Relaxed structures: P-6m2 TaN(10-10) on F-43m LiZnN(110)

6 cells of TaN(10-10) on 3 of LiZnN(110), with [1-210] along [1-1-2]; the film is strained by +1.6% and −2.6% in the plane and +0.2% along its normal. The learned potential PET-MAD placed the film on the substrate, for up to three pairs of terminations. DFT then relaxed up to 6 Å on each side of the interface, with the rest of the substrate held and the rest of the film rigid, and the same atoms of each slab alone.

The interface (39 Li, 69 N, 30 Ta and 39 Zn atoms), relaxed in r2SCAN+rVV10:
177
Lattice="3.4364 4.8597 0 -6.8727 4.8597 0 0 0 48" pbc="T T F"
Li -0.003 0.002 6.874
Li -3.439 4.862 6.874
Li -0.003 4.862 6.874
N -1.715 3.62 7.232
N 1.721 3.62 7.232
N -1.715 8.48 7.232
Zn -3.436 2.649 7.389
Zn 0 2.649 7.389
Zn -3.436 7.509 7.389
Zn -5.156 4.84 8.83
Zn -1.72 4.84 8.83
Zn 1.717 4.84 8.83
N 0 1.207 8.855
N -3.436 6.067 8.855
N 0 6.067 8.855
Li -1.718 2.38 8.968
Li -5.154 7.239 8.968
Li -1.718 7.239 8.968
Li -0.001 0.005 10.587
Zn -3.436 2.446 10.627
Zn 0.001 2.446 10.627
N -5.154 3.646 10.617
N -1.717 3.645 10.617
N 1.719 3.645 10.617
Li -3.437 4.864 10.587
Li -0.001 4.864 10.587
Zn -3.436 7.306 10.627
N 0 1.215 12.314
Li -1.718 2.43 12.314
Li 1.718 2.43 12.314
Zn -5.154 4.86 12.314
Zn -1.718 4.86 12.314
Zn 1.718 4.86 12.314
N -3.436 6.075 12.314
N 0 6.075 12.314
Li -1.718 7.29 12.314
Li 0 0 14.032
Zn -3.436 2.43 14.032
Zn 0 2.43 14.032
N -5.154 3.645 14.032
N -1.718 3.645 14.032
N 1.718 3.645 14.032
Li -3.436 4.86 14.032
Li 0 4.86 14.032
Zn -3.436 7.29 14.032
N 0 1.215 15.75
Li -1.718 2.43 15.75
Li 1.718 2.43 15.75
Zn -5.154 4.86 15.75
Zn -1.718 4.86 15.75
Zn 1.718 4.86 15.75
N -3.436 6.075 15.75
N 0 6.075 15.75
Li -1.718 7.29 15.75
Li 0 0 17.468
Zn -3.436 2.43 17.468
Zn 0 2.43 17.468
N -5.154 3.645 17.468
N -1.718 3.645 17.468
N 1.718 3.645 17.468
Li -3.436 4.86 17.468
Li 0 4.86 17.468
Zn -3.436 7.29 17.468
N 0 1.215 19.186
Li -1.718 2.43 19.186
Li 1.718 2.43 19.186
Zn -5.154 4.86 19.186
Zn -1.718 4.86 19.186
Zn 1.718 4.86 19.186
N -3.436 6.075 19.186
N 0 6.075 19.186
Li -1.718 7.29 19.186
Li 0 0 20.904
Zn -3.436 2.43 20.904
Zn 0 2.43 20.904
N -5.155 3.645 20.904
N -1.718 3.645 20.904
N 1.718 3.645 20.904
Li -3.436 4.86 20.904
Li 0 4.86 20.904
Zn -3.436 7.29 20.904
N 0 1.215 22.623
Li -1.718 2.43 22.623
Li 1.718 2.43 22.623
Zn -5.154 4.86 22.623
Zn -1.718 4.86 22.623
Zn 1.718 4.86 22.623
N -3.436 6.075 22.623
N 0 6.075 22.623
Li -1.718 7.29 22.623
Zn -3.436 2.455 24.273
Zn 0.005 2.46 24.303
N -1.726 3.644 24.288
N -5.141 3.651 24.304
Li -3.459 4.891 24.316
Zn -3.448 7.33 24.323
Li 0.01 0.015 24.389
N 1.711 3.654 24.378
Li 0.019 4.871 24.399
Li -1.744 2.421 25.91
Li -1.66 7.258 25.941
Zn -1.8 4.868 26.047
N -3.446 6.146 26.041
N -0.002 1.187 26.097
Li 1.648 2.374 26.053
Zn -5.09 4.862 26.116
N 0.017 6.017 26.094
Zn 1.76 4.87 26.184
Zn -3.33 7.538 27.53
Zn -3.413 2.6 27.574
N -5.064 3.586 27.607
N -1.743 3.611 27.561
Zn -0.243 2.419 27.684
N 1.625 3.458 27.828
Li -0.179 4.871 27.911
Li -3.072 4.775 28.418
Li -5.918 4.928 28.549
Ta 1.626 3.386 29.768
N -0.376 2.931 30.245
N 1.284 5.385 30.223
N -4.999 6.134 30.151
N -3.269 8.641 30.228
N -2.707 4.591 30.377
N -0.998 6.948 30.375
Ta -0.141 0.936 30.963
Ta -2.426 2.534 30.961
Ta -4.718 4.145 30.984
Ta -3.033 6.604 31.042
Ta -0.673 4.943 31.06
N -1.268 1.719 32.667
N -3.576 3.348 32.708
N -5.887 4.988 32.669
N -1.862 5.779 32.725
N 0.383 4.199 32.792
N -4.105 7.368 32.774
Ta 0.735 2.163 33.522
Ta 2.422 4.547 33.522
Ta -1.571 3.759 33.562
Ta -3.863 5.381 33.559
Ta 0.144 6.184 33.563
Ta -2.151 7.802 33.56
N -0.428 2.948 35.249
N -2.719 4.568 35.249
N 1.29 5.378 35.249
N -5.01 6.188 35.249
N -1.001 6.998 35.249
N -3.292 8.618 35.249
Ta -0.143 0.921 36.094
Ta -2.434 2.541 36.094
Ta 1.575 3.351 36.094
Ta -4.725 4.161 36.094
Ta -0.716 4.971 36.094
Ta -3.007 6.591 36.094
N -1.288 1.731 37.782
N -3.578 3.351 37.782
N 0.431 4.161 37.782
N -5.869 4.971 37.782
N -1.86 5.781 37.782
N -4.151 7.401 37.782
Ta 0.719 2.136 38.629
Ta -1.572 3.756 38.629
Ta 2.437 4.566 38.629
Ta -3.862 5.376 38.629
Ta 0.147 6.186 38.629
Ta -2.144 7.806 38.629
N -0.423 2.95 40.322
N -2.714 4.57 40.322
N 1.295 5.38 40.322
N -5.005 6.19 40.322
N -0.996 7 40.322
N -3.287 8.62 40.322
Ta -0.138 0.925 41.156
Ta -2.429 2.545 41.156
Ta 1.581 3.355 41.156
Ta -4.719 4.165 41.156
Ta -0.71 4.975 41.156
Ta -3.001 6.595 41.156

The strained slab of P-6m2 TaN(10-10) alone (30 N and 30 Ta atoms), relaxed in r2SCAN+rVV10:
60
Lattice="3.4364 4.8597 0 -6.8727 4.8597 0 0 0 24" pbc="T T F"
N -0.43 2.97 6.601
N -2.72 4.59 6.601
N 1.288 5.4 6.601
N -5.011 6.21 6.601
N -1.002 7.02 6.602
N -3.293 8.64 6.601
Ta -0.143 0.945 7.203
Ta -2.434 2.565 7.203
Ta 1.575 3.375 7.203
Ta -4.725 4.185 7.203
Ta -0.716 4.995 7.203
Ta -3.007 6.615 7.203
N -1.29 1.755 8.957
N -3.581 3.374 8.957
N 0.429 4.184 8.957
N -5.871 4.995 8.957
N -1.862 5.804 8.957
N -4.153 7.424 8.957
Ta 0.715 2.16 9.797
Ta -1.576 3.78 9.797
Ta 2.433 4.59 9.797
Ta -3.867 5.4 9.797
Ta 0.142 6.21 9.797
Ta -2.148 7.83 9.797
N -0.43 2.971 11.503
N -2.721 4.591 11.503
N 1.289 5.401 11.503
N -5.011 6.21 11.503
N -1.002 7.021 11.503
N -3.293 8.64 11.503
Ta -0.145 0.944 12.348
Ta -2.436 2.564 12.348
Ta 1.573 3.374 12.348
Ta -4.727 4.184 12.348
Ta -0.718 4.994 12.348
Ta -3.009 6.614 12.348
N -1.289 1.754 14.036
N -3.58 3.374 14.036
N 0.429 4.184 14.036
N -5.871 4.994 14.036
N -1.862 5.804 14.036
N -4.153 7.424 14.036
Ta 0.718 2.159 14.883
Ta -1.573 3.779 14.883
Ta 2.436 4.589 14.883
Ta -3.864 5.399 14.883
Ta 0.145 6.209 14.883
Ta -2.146 7.829 14.883
N -0.425 2.973 16.576
N -2.716 4.593 16.576
N 1.293 5.402 16.576
N -5.006 6.213 16.576
N -0.997 7.022 16.576
N -3.288 8.642 16.576
Ta -0.139 0.948 17.41
Ta -2.43 2.568 17.41
Ta 1.579 3.378 17.41
Ta -4.721 4.188 17.41
Ta -0.712 4.997 17.41
Ta -3.003 6.617 17.41
